Relaxed point defects in Ca2AgAs4Zn3 (P-3m1)

Each is one defect in a periodic cell, named by the atoms that it adds and removes. Nearby atoms may have rearranged, and its site needn't be the most stable one. Unless it was free, the lattice is the bulk crystal's, which may come from another functional.

One Ca vacancy (Ag6As24Ca11Zn18), relaxed in r2SCAN:
59
Lattice="8.3473 0 -7.0195 -4.1737 7.229 -7.0195 4.1737 7.229 7.0195" pbc="T T T"
Zn 2.087 6.016 -9.658
Zn 6.268 6.028 -9.658
Zn 4.166 9.643 -9.658
As 4.19 4.88 -8.81
As 2.131 8.389 -8.81
As 6.199 8.418 -8.81
Ca 2.087 3.614 -7.019
Ca 6.289 3.565 -7.017
Ca -0.058 7.229 -7.017
Ca 4.174 7.229 -7.012
Ca 6.289 10.893 -7.017
As 4.164 2.403 -5.271
As 8.358 9.633 -5.271
As 0 9.65 -5.271
As 8.343 2.27 -5.199
As 6.198 6.035 -5.199
As -2.206 6.098 -5.199
As 2.128 6.073 -5.199
As 4.196 9.579 -5.199
As 6.384 13.319 -5.199
Zn 6.235 1.216 -4.388
Ag -0.038 4.83 -4.438
Zn 4.163 4.791 -4.4
Ag 8.357 4.781 -4.438
Zn 6.29 8.438 -4.4
Zn -2.065 8.45 -4.388
Zn 2.068 8.457 -4.4
Zn 8.351 12.021 -4.388
Ag 4.202 12.076 -4.438
Zn -0.003 2.437 -2.631
Ag 4.146 2.382 -2.581
Zn 2.057 6.02 -2.62
Zn 6.279 6.001 -2.62
Zn 10.412 6.008 -2.631
Ag 8.385 9.628 -2.581
Ag -0.01 9.677 -2.581
Zn 4.185 9.667 -2.62
Zn 2.112 13.242 -2.631
As 1.963 1.139 -1.82
As 4.152 4.879 -1.821
As 2.15 8.423 -1.821
As 6.22 8.385 -1.821
As 10.553 8.36 -1.82
As 0.005 12.188 -1.82
As -0.01 4.825 -1.748
As 8.348 4.808 -1.748
As 4.184 12.054 -1.748
Ca 2.058 3.565 -0.002
Ca 6.26 3.614 0
Ca 0 7.229 0
Ca 4.174 7.229 -0.007
Ca 8.405 7.229 -0.002
Ca 2.058 10.893 -0.002
As 2.148 6.04 1.79
As 6.216 6.069 1.79
As 4.157 9.578 1.79
Zn 4.181 4.815 2.638
Zn 2.079 8.43 2.638
Zn 6.261 8.442 2.638
